Relaxed surfaces of Mg3RuO6 (R-3)

Miller indices refer to the conventional cell with roughly a = 8.7 Å, c = 10.2 Å. A slab's termination, or an adsorbate's site, needn't be the most stable one. Unless it was free, the lattice is the bulk crystal's, which may come from another functional.

A (01-12) slab (18 Mg, 36 O and 6 Ru atoms, net moment 12 μB), relaxed in r2SCAN:
60
Lattice="5.9795 0 0 0 8.556 0 0 0 26.0773" pbc="T T F"
O 3.048 7.364 7.34
O 5.748 3.026 7.397
O 2.16 1.357 7.521
Mg 3.986 2.155 7.595
O 5.017 5.674 7.737
Mg 5.023 7.581 7.845
Mg 3.035 5.597 8.336
O 4.377 0.639 8.703
O 3.596 3.687 8.656
Ru 5.553 4.221 8.716
Ru 2.447 8.548 8.664
O 0.684 7.848 8.788
O 1.327 4.882 8.937
Mg 2.064 3.077 9.785
O 2.97 6.97 9.829
O 0.1 2.784 9.971
Mg 5.8 0.787 10.172
O 2.073 0.935 10.253
O 5.17 5.113 10.393
Mg 0.977 6.398 10.35
O 5.751 7.636 11.365
O 2.922 3.206 11.527
Mg 4 6.443 11.472
Mg 5.099 3.476 11.684
O 4.858 1.471 11.949
O 1.951 5.699 11.966
Mg 2.845 1.197 12.122
O 3.585 7.902 12.859
Ru 5.412 0 13.039
Ru 2.422 4.278 13.039
O 4.226 4.944 13.008
O 0.619 3.612 13.069
O 1.26 0.654 13.219
Mg 2 7.359 13.955
O 2.894 2.857 14.112
O 5.967 7.085 14.128
Mg 5.726 5.08 14.394
Mg 0.845 2.113 14.605
O 1.923 5.35 14.55
O 5.074 0.92 14.713
Mg 3.868 2.158 15.727
O 5.655 3.443 15.685
O 2.772 7.621 15.824
Mg 5.024 7.769 15.905
O 4.745 5.772 16.106
O 1.875 1.586 16.248
Mg 2.781 5.479 16.292
O 3.517 3.674 17.14
O 4.161 0.708 17.29
Ru 2.398 0.008 17.413
Ru 5.271 4.335 17.362
O 1.249 4.869 17.422
O 0.468 7.917 17.374
Mg 1.81 2.959 17.741
Mg 5.801 0.975 18.232
O 5.807 2.882 18.34
Mg 0.859 6.401 18.482
O 2.685 7.199 18.557
O 1.797 1.192 18.738
O 5.077 5.53 18.68

A (11-23) slab (24 Mg, 48 O and 8 Ru atoms, net moment 16 μB), relaxed in r2SCAN with the first 30 atoms held:
80
Lattice="5.9795 0 0 0.1418 13.4961 0 0 0 25.0151" pbc="T T F"
Ru 2.706 9.621 10.65
O 4.497 10.23 10.881
O 3.15 7.814 11.061
O 5.343 5.89 11.175
O 5.03 1.951 11.437
Mg 1.139 7.081 11.444
O 3.051 3.856 11.5
Mg 3.004 1.687 11.649
O 3.894 13.163 11.61
Mg 5.23 3.928 11.773
Ru 5.554 0.193 11.974
Mg 6.02 9.954 12.175
O 1.376 0.719 12.338
Mg 2.266 12.195 12.299
O 2.22 10.026 12.448
Mg 4.131 6.801 12.504
O 0.241 11.931 12.511
O 5.907 7.992 12.772
O 2.12 6.068 12.887
O 0.773 3.652 13.067
Ru 2.564 4.261 13.297
O 4.355 4.87 13.528
O 3.009 2.454 13.708
O 5.201 0.53 13.822
Mg 0.997 1.721 14.091
O 5.03 10.088 14.084
O 3.051 11.992 14.147
O 3.753 7.803 14.257
Mg 3.004 9.823 14.296
Mg 5.23 12.065 14.42
O 2.784 2.521 6.819
Mg 4.344 3.736 7.516
O 6.007 4.85 7.638
O 1.159 0.603 7.915
Ru 2.843 1.319 8.119
O 3.689 13.229 8.165
O 4.564 2.087 8.464
O 5.568 11.081 8.585
O 3.733 5.076 8.822
O 5.147 7.323 8.836
Mg 1.081 12.279 8.844
O 3.13 9.11 8.907
Ru 5.664 5.613 9.227
Mg 3.153 7.074 9.161
Mg 5.306 9.283 9.22
Mg 0.109 1.818 9.607
O 1.471 6.183 9.628
O 2.216 2.046 9.705
Mg 2.199 4.257 9.83
Mg 4.323 12.086 9.848
O 0.241 3.856 9.967
O 2.341 11.474 10.14
O 6.033 13.335 10.134
O 0.899 9.037 10.461
Mg 6.009 4.713 14.56
Ru 5.541 8.323 14.627
O 1.424 8.792 14.93
Mg 3.846 1.385 15.114
O 2.06 4.605 15.086
Mg 2.143 6.841 15.079
O 6.046 6.505 15.284
O 5.725 2.865 15.435
O 1.851 0.761 15.557
O 0.643 11.751 15.863
Ru 2.567 12.352 16.022
O 4.332 13.102 16.194
Mg 0.939 9.902 16.448
O 2.864 10.594 16.436
O 5.366 8.674 16.552
O 2.991 6.392 16.802
O 3.655 2.485 16.891
Mg 2.828 4.455 16.92
Mg 4.847 6.77 16.865
Mg 6.027 13.133 17.125
Ru 5.51 3.021 17.216
Mg 2.033 1.518 17.452
O 4.861 4.645 17.644
O 1.298 3.455 17.654
O 2 13.005 17.731
O 5.892 1.427 18.01

A (10-10) slab (30 Mg, 60 O and 10 Ru atoms, net moment 20 μB), relaxed in r2SCAN with the first 34 atoms held:
100
Lattice="8.556 0 0 0 10.1082 0 0 0 26.8883" pbc="T T F"
Mg 6.448 1.295 11.282
Mg 5.066 4.665 11.465
Mg 2.958 8.813 11.772
O 4.928 2.719 11.982
O 3.337 0.65 12.15
O 4.891 7.906 12.059
O 0.893 4.536 12.198
O 3.385 5.572 12.221
O 0.941 9.458 12.269
O 7.943 2.203 12.359
O 7.906 7.389 12.436
Mg 1.32 1.295 12.646
Mg 7.768 5.444 12.953
Mg 6.386 8.813 13.137
O 5.869 0.65 13.276
O 5.784 5.572 13.283
Ru 4.278 1.685 13.444
Ru 4.278 6.739 13.444
O 2.687 2.719 13.612
O 2.772 7.906 13.606
Mg 2.17 4.665 13.751
Mg 0.788 8.034 13.935
Mg 7.236 2.074 14.242
O 0.613 1.167 14.529
O 0.65 6.089 14.452
O 7.615 4.02 14.62
O 5.219 2.719 14.738
O 5.171 7.906 14.668
O 7.663 8.941 14.691
O 3.665 5.572 14.829
O 3.628 0.65 14.906
Mg 5.598 4.665 15.116
Mg 3.49 8.813 15.423
Mg 2.108 2.074 15.607
O 3.147 4.343 6.973
O 5.057 0.116 7.211
O 2.586 9.048 7.393
O 7.889 0.324 7.787
O 5.275 3.095 7.832
Mg 1.539 5.22 7.818
O 0.464 6.804 7.89
Mg 8.094 8.517 8.04
O 5.686 5.658 8.229
Mg 6.338 1.441 8.329
Ru 4.345 4.568 8.261
Ru 3.747 10.029 8.319
O 2.693 1.322 8.663
O 3.056 5.938 8.898
Mg 2.068 7.697 8.877
Mg 0.662 1.164 9.124
Mg 7.671 5.833 9.297
O 0.666 4.5 9.442
O 0.728 9.337 9.515
O 7.144 7.692 9.637
O 7.557 2.19 9.741
O 3.679 8.703 9.652
O 5.084 0.731 9.753
O 3.95 3.893 9.922
Mg 5.568 8.665 10.332
Mg 3.555 1.968 10.533
Mg 2.111 5.393 10.722
O 1.487 2.183 10.773
O 1.484 7.278 10.776
Ru 8.513 3.385 10.947
O 7.046 4.72 10.96
Ru 8.506 8.451 11.021
O 7.021 9.58 11.302
O 1.535 3.898 15.586
Ru 0.05 5.026 15.867
O 1.51 8.758 15.928
Ru 0.043 10.092 15.942
O 7.069 1.187 16.115
O 7.072 6.2 16.112
Mg 6.445 8.085 16.166
Mg 5.001 1.401 16.356
Mg 2.988 4.812 16.556
O 4.606 9.585 16.966
O 0.999 1.18 17.147
O 3.472 2.638 17.135
O 4.877 4.775 17.237
O 1.412 5.786 17.251
O 7.828 4.141 17.373
O 7.89 8.977 17.447
Mg 0.885 7.645 17.592
Mg 7.894 2.205 17.764
Mg 6.488 5.781 18.011
O 5.5 7.539 17.99
O 5.863 2.048 18.226
Mg 2.218 1.929 18.559
Ru 4.809 3.448 18.569
Ru 4.211 8.909 18.628
O 2.87 7.82 18.659
Mg 0.462 4.96 18.848
O 8.092 6.674 18.999
O 3.281 0.275 19.056
O 0.667 3.045 19.101
Mg 7.017 8.258 19.071
O 5.97 4.43 19.495
O 3.499 3.253 19.677
O 5.409 9.135 19.915
